Relaxed structures from a DFT study of SiClI adsorbed on Ni-terminated δ-Ni2Si(100) (axes b < a < c)

They can include metastable forms and reference structures, such as a clean host or a free molecule. Learned potentials proposed many of the starting structures, and made any amorphous part.

A slab (ClINi48Si25), relaxed in rev-vdW-DF2 with the first 32 atoms held:
75
Lattice="10.2355 0 0 -0.551 10.2207 0 0 0 22.5" pbc="T T F"
Ni 0.311 1.679 6
Ni 7.85 4.234 6
Ni 5.154 6.789 6
Ni 2.457 9.344 6
Ni 4.737 0.949 6.646
Ni 2.041 3.504 6.646
Ni 9.58 6.059 6.646
Ni 6.883 8.614 6.646
Si 9.008 0.055 6.872
Si 6.311 2.61 6.872
Si 3.615 5.165 6.872
Si 0.918 7.72 6.872
Si 2.542 1.332 7.232
Si -0.155 3.887 7.232
Si 7.384 6.443 7.232
Si 4.687 8.998 7.232
Ni 8.507 2.226 7.459
Ni 5.81 4.782 7.459
Ni 3.114 7.337 7.459
Ni 0.417 9.892 7.459
Ni 6.777 0.401 8.104
Ni 4.081 2.956 8.104
Ni 1.384 5.511 8.104
Ni 8.923 8.067 8.104
Ni 0.762 2.154 8.508
Ni 8.3 4.709 8.508
Ni 5.604 7.264 8.508
Ni 2.907 9.819 8.508
Ni 9.268 0.329 9.154
Ni 6.571 2.884 9.154
Ni 3.874 5.439 9.154
Ni 1.178 7.994 9.154
Si 9.845 6.318 9.35
Si 7.13 8.877 9.315
Si 4.987 1.226 9.352
Si 2.297 3.78 9.37
Si 8.755 2.488 9.744
Si 6.045 5.025 9.794
Si 3.346 7.588 9.79
Si 0.666 10.146 9.754
Ni 7.627 6.687 9.934
Ni 4.92 9.255 9.945
Ni 2.778 1.586 9.95
Ni 0.081 4.133 9.972
Ni 7.191 0.916 10.528
Ni 4.486 3.417 10.534
Ni 1.821 5.944 10.535
Ni 9.423 8.494 10.553
Ni 0.327 1.671 11.034
Ni 5.197 6.84 11.037
Ni 7.884 4.194 11.076
Ni 2.421 9.388 11.073
Ni 6.853 8.585 11.544
Ni 4.734 0.905 11.588
Ni 2.001 3.463 11.608
Ni 9.529 6.034 11.592
Si 8.426 10.213 11.827
Si 6.253 2.557 12.179
Ni 5.773 4.772 12.217
Ni 3.097 7.308 12.214
Si 0.857 7.651 12.159
Si 2.533 1.305 12.283
Si -0.186 3.861 12.326
Si 3.533 5.084 12.303
Si 7.371 6.435 12.28
Si 4.68 8.978 12.306
Ni 8.52 2.163 12.418
Ni 0.388 9.888 12.474
Ni 6.808 0.359 12.91
Ni 4.065 2.91 12.886
Ni 1.335 5.49 12.887
Ni 8.885 8.078 12.947
Si 8.242 1.141 14.386
I -0.511 9.569 14.929
Cl 8.077 2.108 16.219

A slab (ClINi48Si25), relaxed in rev-vdW-DF2 with the first 32 atoms held:
75
Lattice="10.2355 0 0 -0.551 10.2207 0 0 0 22.5" pbc="T T F"
Ni 0.311 1.679 6
Ni 7.85 4.234 6
Ni 5.154 6.789 6
Ni 2.457 9.344 6
Ni 4.737 0.949 6.646
Ni 2.041 3.504 6.646
Ni 9.58 6.059 6.646
Ni 6.883 8.614 6.646
Si 9.008 0.055 6.872
Si 6.311 2.61 6.872
Si 3.615 5.165 6.872
Si 0.918 7.72 6.872
Si 2.542 1.332 7.232
Si -0.155 3.887 7.232
Si 7.384 6.443 7.232
Si 4.687 8.998 7.232
Ni 8.507 2.226 7.459
Ni 5.81 4.782 7.459
Ni 3.114 7.337 7.459
Ni 0.417 9.892 7.459
Ni 6.777 0.401 8.104
Ni 4.081 2.956 8.104
Ni 1.384 5.511 8.104
Ni 8.923 8.067 8.104
Ni 0.762 2.154 8.508
Ni 8.3 4.709 8.508
Ni 5.604 7.264 8.508
Ni 2.907 9.819 8.508
Ni 9.268 0.329 9.154
Ni 6.571 2.884 9.154
Ni 3.874 5.439 9.154
Ni 1.178 7.994 9.154
Si 2.303 3.77 9.325
Si 9.832 6.327 9.304
Si 7.13 8.891 9.344
Si 5.001 1.217 9.354
Si 3.356 7.595 9.735
Si 8.733 2.471 9.789
Si 6.04 5.027 9.787
Si 0.65 10.139 9.786
Ni 2.781 1.577 9.931
Ni 0.09 4.143 9.915
Ni 7.62 6.687 9.941
Ni 4.923 9.245 9.948
Ni 7.194 0.846 10.539
Ni 4.526 3.376 10.532
Ni 9.3 8.533 10.521
Ni 1.868 5.987 10.595
Ni 0.349 1.724 11.036
Ni 7.894 4.274 11.055
Ni 5.088 6.826 11.074
Ni 2.503 9.323 11.053
Ni 9.586 6.017 11.541
Ni 4.7 0.915 11.586
Ni 2.016 3.494 11.555
Ni 6.858 8.581 11.579
Si 0.9 7.731 11.918
Si 3.571 5.104 12.1
Ni 8.469 2.192 12.226
Si -0.161 3.828 12.241
Ni 5.795 4.745 12.218
Si 7.327 6.435 12.245
Ni 0.372 9.889 12.227
Si 2.517 1.32 12.266
Si 6.232 2.527 12.292
Si 4.653 8.965 12.28
Si 8.369 10.201 12.282
Ni 3.07 7.316 12.541
Ni 6.727 0.355 12.899
Ni 4.03 2.935 12.882
Ni 8.923 7.995 12.894
Ni 1.287 5.457 13.007
Si 9.759 6.348 14.052
I 2.4 6.708 14.974
Cl 8.933 5.316 15.661

A slab (ClINi48Si25), relaxed in rev-vdW-DF2 with the first 32 atoms held:
75
Lattice="10.2355 0 0 -0.551 10.2207 0 0 0 22.5" pbc="T T F"
Ni 0.311 1.679 6
Ni 7.85 4.234 6
Ni 5.154 6.789 6
Ni 2.457 9.344 6
Ni 4.737 0.949 6.646
Ni 2.041 3.504 6.646
Ni 9.58 6.059 6.646
Ni 6.883 8.614 6.646
Si 9.008 0.055 6.872
Si 6.311 2.61 6.872
Si 3.615 5.165 6.872
Si 0.918 7.72 6.872
Si 2.542 1.332 7.232
Si -0.155 3.887 7.232
Si 7.384 6.443 7.232
Si 4.687 8.998 7.232
Ni 8.507 2.226 7.459
Ni 5.81 4.782 7.459
Ni 3.114 7.337 7.459
Ni 0.417 9.892 7.459
Ni 6.777 0.401 8.104
Ni 4.081 2.956 8.104
Ni 1.384 5.511 8.104
Ni 8.923 8.067 8.104
Ni 0.762 2.154 8.508
Ni 8.3 4.709 8.508
Ni 5.604 7.264 8.508
Ni 2.907 9.819 8.508
Ni 9.268 0.329 9.154
Ni 6.571 2.884 9.154
Ni 3.874 5.439 9.154
Ni 1.178 7.994 9.154
Si 4.996 1.224 9.346
Si 9.835 6.319 9.268
Si 7.134 8.899 9.337
Si 2.304 3.771 9.355
Si 8.733 2.46 9.794
Si 6.033 5.018 9.792
Si 3.353 7.575 9.783
Si 0.637 10.137 9.786
Ni 2.776 1.581 9.934
Ni 0.079 4.122 9.926
Ni 7.615 6.697 9.877
Ni 4.922 9.25 9.931
Ni 7.192 0.847 10.545
Ni 4.504 3.397 10.545
Ni 1.826 5.925 10.531
Ni 9.295 8.534 10.584
Ni 2.495 9.386 11.038
Ni 0.354 1.707 11.053
Ni 7.874 4.257 11.066
Ni 5.194 6.838 11.053
Ni 9.55 6.029 11.471
Ni 4.719 0.931 11.577
Ni 2.002 3.5 11.594
Ni 6.88 8.59 11.577
Si 0.896 7.695 11.882
Ni 8.488 2.187 12.233
Ni 5.764 4.762 12.235
Si 7.369 6.413 12.168
Ni 3.102 7.309 12.25
Si 2.526 1.321 12.259
Si 6.248 2.548 12.28
Si -0.18 3.882 12.269
Si 3.521 5.088 12.304
Si 4.675 8.986 12.259
Ni 0.396 9.87 12.272
Si 8.392 10.186 12.297
Ni 6.739 0.368 12.902
Ni 4.043 2.914 12.907
Ni 1.294 5.537 12.935
Ni 8.964 7.966 12.995
Si 0.498 7.079 14.297
I 8.309 7.237 15.384
Cl 1.564 8.26 15.653

A slab (ClINi48Si25), relaxed in rev-vdW-DF2 with the first 32 atoms held:
75
Lattice="10.2355 0 0 -0.551 10.2207 0 0 0 22.5" pbc="T T F"
Ni 0.311 1.679 6
Ni 7.85 4.234 6
Ni 5.154 6.789 6
Ni 2.457 9.344 6
Ni 4.737 0.949 6.646
Ni 2.041 3.504 6.646
Ni 9.58 6.059 6.646
Ni 6.883 8.614 6.646
Si 9.008 0.055 6.872
Si 6.311 2.61 6.872
Si 3.615 5.165 6.872
Si 0.918 7.72 6.872
Si 2.542 1.332 7.232
Si -0.155 3.887 7.232
Si 7.384 6.443 7.232
Si 4.687 8.998 7.232
Ni 8.507 2.226 7.459
Ni 5.81 4.782 7.459
Ni 3.114 7.337 7.459
Ni 0.417 9.892 7.459
Ni 6.777 0.401 8.104
Ni 4.081 2.956 8.104
Ni 1.384 5.511 8.104
Ni 8.923 8.067 8.104
Ni 0.762 2.154 8.508
Ni 8.3 4.709 8.508
Ni 5.604 7.264 8.508
Ni 2.907 9.819 8.508
Ni 9.268 0.329 9.154
Ni 6.571 2.884 9.154
Ni 3.874 5.439 9.154
Ni 1.178 7.994 9.154
Si 5.001 1.225 9.309
Si 2.299 3.789 9.348
Si 9.843 6.334 9.34
Si 7.151 8.883 9.332
Si 3.355 7.593 9.721
Si 8.737 2.475 9.781
Si 6.018 5.027 9.81
Si 0.647 10.131 9.784
Ni 2.784 1.583 9.906
Ni 0.097 4.153 9.931
Ni 7.612 6.677 9.924
Ni 4.931 9.245 9.888
Ni 9.329 8.505 10.526
Ni 7.199 0.82 10.569
Ni 4.483 3.385 10.571
Ni 1.894 6.043 10.636
Ni 0.351 1.732 11.034
Ni 2.481 9.285 11.037
Ni 7.861 4.271 11.055
Ni 5.052 6.808 11.096
Ni 4.687 0.881 11.537
Ni 2.048 3.513 11.586
Ni 9.559 6.023 11.561
Ni 6.854 8.551 11.558
Si 6.263 2.576 12.078
Si 2.454 1.317 12.187
Ni 8.492 2.187 12.207
Si 0.869 7.635 12.218
Si 4.693 8.943 12.173
Ni 0.375 9.848 12.198
Si 8.382 10.176 12.206
Si -0.168 3.866 12.254
Ni 5.744 4.757 12.266
Si 7.355 6.4 12.254
Si 3.52 5.134 12.356
Ni 3.1 7.385 12.69
Ni 6.713 0.372 12.947
Ni 8.894 7.999 12.875
Ni 4.037 2.83 12.969
Ni 1.312 5.476 12.957
Si 4.743 0.984 14.038
I 3.095 8.79 14.925
Cl 6.626 0.734 15.219

A slab (ClINi48Si25), relaxed in rev-vdW-DF2 with the first 32 atoms held:
75
Lattice="10.2355 0 0 -0.551 10.2207 0 0 0 22.5" pbc="T T F"
Ni 0.311 1.679 6
Ni 7.85 4.234 6
Ni 5.154 6.789 6
Ni 2.457 9.344 6
Ni 4.737 0.949 6.646
Ni 2.041 3.504 6.646
Ni 9.58 6.059 6.646
Ni 6.883 8.614 6.646
Si 9.008 0.055 6.872
Si 6.311 2.61 6.872
Si 3.615 5.165 6.872
Si 0.918 7.72 6.872
Si 2.542 1.332 7.232
Si -0.155 3.887 7.232
Si 7.384 6.443 7.232
Si 4.687 8.998 7.232
Ni 8.507 2.226 7.459
Ni 5.81 4.782 7.459
Ni 3.114 7.337 7.459
Ni 0.417 9.892 7.459
Ni 6.777 0.401 8.104
Ni 4.081 2.956 8.104
Ni 1.384 5.511 8.104
Ni 8.923 8.067 8.104
Ni 0.762 2.154 8.508
Ni 8.3 4.709 8.508
Ni 5.604 7.264 8.508
Ni 2.907 9.819 8.508
Ni 9.268 0.329 9.154
Ni 6.571 2.884 9.154
Ni 3.874 5.439 9.154
Ni 1.178 7.994 9.154
Si 4.993 1.214 9.301
Si 2.29 3.787 9.331
Si 7.146 8.88 9.332
Si 9.841 6.332 9.354
Si 8.751 2.483 9.755
Si 6.047 5.032 9.753
Si 3.35 7.579 9.793
Si 0.648 10.14 9.789
Ni 2.778 1.591 9.905
Ni 0.077 4.138 9.943
Ni 7.622 6.689 9.934
Ni 4.931 9.244 9.923
Ni 1.793 5.97 10.533
Ni 9.361 8.495 10.529
Ni 7.263 0.858 10.562
Ni 4.479 3.452 10.59
Ni 7.847 4.22 11.05
Ni 2.502 9.391 11.041
Ni 0.275 1.717 11.077
Ni 5.196 6.759 11.073
Ni 4.718 0.921 11.525
Ni 2.025 3.465 11.561
Ni 9.541 6.018 11.588
Ni 6.837 8.596 11.562
Si 6.263 2.557 11.926
Si 8.398 10.209 12.134
Si 2.531 1.312 12.222
Si 3.553 5.101 12.186
Ni 3.082 7.32 12.219
Ni 0.401 9.86 12.213
Si -0.168 3.86 12.275
Si 7.363 6.43 12.258
Si 0.837 7.638 12.286
Si 4.673 8.994 12.266
Ni 5.809 4.743 12.425
Ni 8.479 2.221 12.486
Ni 6.741 0.388 12.945
Ni 1.362 5.465 12.876
Ni 8.868 8.045 12.875
Ni 4.092 2.899 12.981
Si 5.818 3.999 14.508
I 7.563 1.788 14.937
Cl 4.012 2.938 15.26
